Relaxed structures from a DFT study of the etch step (*Si)GeH2(OH) + H2O(g) → *SiH + GeH2(OH)2(g) (H2O breaking the last Ge-Si back bond) on Si(111), with one H on each top Si atom

They can include metastable forms, forms that only their symmetry keeps from distorting, and reference structures, such as a clean host or a free molecule. Many lattices were held, and may come from another functional. Learned potentials proposed many of the starting structures, and made any amorphous part.

A slab (1 Ge, 20 H, 1 O and 54 Si atoms), relaxed in r2SCAN+rVV10 with the first 27 atoms held:
76
Lattice="11.531 0 0 -5.7655 9.9861 0 0 0 27.5" pbc="T T F"
H 1.922 1.11 6
H 5.765 1.11 6
H 9.609 1.11 6
H 0 4.438 6
H 3.844 4.438 6
H 7.687 4.438 6
H -1.922 7.767 6
H 1.922 7.767 6
H 5.766 7.767 6
Si 1.922 1.11 7.496
Si 5.765 1.11 7.496
Si 9.609 1.11 7.496
Si 0 4.438 7.496
Si 3.844 4.438 7.496
Si 7.687 4.438 7.496
Si -1.922 7.767 7.496
Si 1.922 7.767 7.496
Si 5.766 7.767 7.496
Si 0 0 8.28
Si 3.844 0 8.28
Si 7.687 0 8.28
Si -1.922 3.329 8.28
Si 1.922 3.329 8.28
Si 5.766 3.329 8.28
Si -3.844 6.657 8.28
Si 0 6.657 8.28
Si 3.844 6.657 8.28
Si 0 0 10.628
Si 3.843 0 10.625
Si 7.689 0 10.629
Si -1.922 3.328 10.628
Si 1.922 3.329 10.628
Si 5.767 3.33 10.629
Si -3.843 6.657 10.627
Si -0.001 6.657 10.627
Si 3.846 6.658 10.629
Si 0 2.218 11.415
Si 3.845 2.217 11.408
Si 7.688 2.219 11.416
Si -1.922 5.547 11.413
Si 1.922 5.549 11.411
Si 5.768 5.549 11.418
Si -3.843 8.876 11.41
Si 0.001 8.877 11.408
Si 3.845 8.875 11.418
Si 0.001 2.217 13.767
Si 3.843 2.214 13.757
Si 7.689 2.22 13.767
Si -1.923 5.547 13.763
Si 1.925 5.541 13.761
Si 5.767 5.551 13.77
Si -3.845 8.873 13.758
Si -0.005 8.878 13.757
Si 3.852 8.875 13.772
Si 1.923 1.104 14.524
Si 5.767 1.108 14.524
Si 9.61 1.109 14.53
Si 0 4.436 14.525
Si 3.847 4.431 14.522
Si 7.689 4.438 14.53
Si -1.923 7.766 14.522
Si 1.92 7.768 14.51
Si 5.773 7.767 14.541
H 1.927 1.101 16.019
H 5.763 1.102 16.02
H 9.61 1.109 16.025
H -0.002 4.442 16.021
H 7.699 4.437 16.025
H -1.919 7.769 16.018
H 1.887 7.782 16.01
H 5.789 7.781 16.032
Ge 3.828 4.458 16.91
H 3.098 6.653 17.171
H 2.583 3.762 17.483
H 5.093 3.863 17.524
O 3.869 6.161 17.473

A slab (18 H and 54 Si atoms), relaxed in r2SCAN+rVV10 with the first 27 atoms held:
72
Lattice="11.531 0 0 -5.7655 9.9861 0 0 0 27.5" pbc="T T F"
H 1.922 1.11 6
H 5.765 1.11 6
H 9.609 1.11 6
H 0 4.438 6
H 3.844 4.438 6
H 7.687 4.438 6
H -1.922 7.767 6
H 1.922 7.767 6
H 5.766 7.767 6
Si 1.922 1.11 7.496
Si 5.765 1.11 7.496
Si 9.609 1.11 7.496
Si 0 4.438 7.496
Si 3.844 4.438 7.496
Si 7.687 4.438 7.496
Si -1.922 7.767 7.496
Si 1.922 7.767 7.496
Si 5.766 7.767 7.496
Si 0 0 8.28
Si 3.844 0 8.28
Si 7.687 0 8.28
Si -1.922 3.329 8.28
Si 1.922 3.329 8.28
Si 5.766 3.329 8.28
Si -3.844 6.657 8.28
Si 0 6.657 8.28
Si 3.844 6.657 8.28
Si 0.001 0 10.627
Si 3.845 0 10.627
Si 7.688 0 10.628
Si -1.921 3.328 10.627
Si 1.923 3.328 10.627
Si 5.767 3.328 10.628
Si -3.843 6.656 10.628
Si 0 6.657 10.628
Si 3.845 6.657 10.627
Si 0.002 2.219 11.411
Si 3.845 2.218 11.412
Si 7.689 2.218 11.414
Si -1.921 5.546 11.413
Si 1.924 5.547 11.412
Si 5.767 5.546 11.413
Si -3.842 8.875 11.413
Si 0.002 8.876 11.412
Si 3.846 8.876 11.412
Si 0.001 2.217 13.761
Si 3.846 2.217 13.763
Si 7.689 2.218 13.764
Si -1.921 5.545 13.764
Si 1.924 5.545 13.762
Si 5.767 5.546 13.763
Si -3.842 8.874 13.763
Si 0.002 8.875 13.763
Si 3.846 8.875 13.762
Si 1.923 1.108 14.522
Si 5.768 1.107 14.524
Si 9.611 1.107 14.523
Si 0.002 4.435 14.523
Si 3.846 4.436 14.523
Si 7.69 4.436 14.526
Si -1.919 7.765 14.523
Si 1.924 7.764 14.522
Si 5.768 7.765 14.523
H 1.923 1.109 16.018
H 5.768 1.107 16.02
H 9.612 1.108 16.019
H 0.002 4.435 16.018
H 3.844 4.436 16.018
H 7.689 4.436 16.021
H -1.919 7.765 16.019
H 1.924 7.764 16.017
H 5.767 7.765 16.018

A free molecule (1 Ge, 4 H and 2 O atoms), relaxed in r2SCAN+rVV10:
7
pbc="F F F"
Ge 0.494 0.12 0.085
H 1.622 -0.447 -0.766
H 0.901 1.072 1.202
O -0.408 -1.153 0.937
H -0.723 -1.833 0.334
O -0.568 0.905 -1.106
H -1.319 1.337 -0.687

A free molecule (1 Ge, 4 H and 2 O atoms), relaxed in r2SCAN+rVV10:
7
pbc="F F F"
Ge 0.46 0.145 0.142
H 1.248 1.065 1.049
H 1.256 -0.772 -0.792
O -0.571 1.22 -0.831
H -0.936 0.786 -1.607
O -0.53 -0.843 1.238
H -0.927 -1.601 0.801
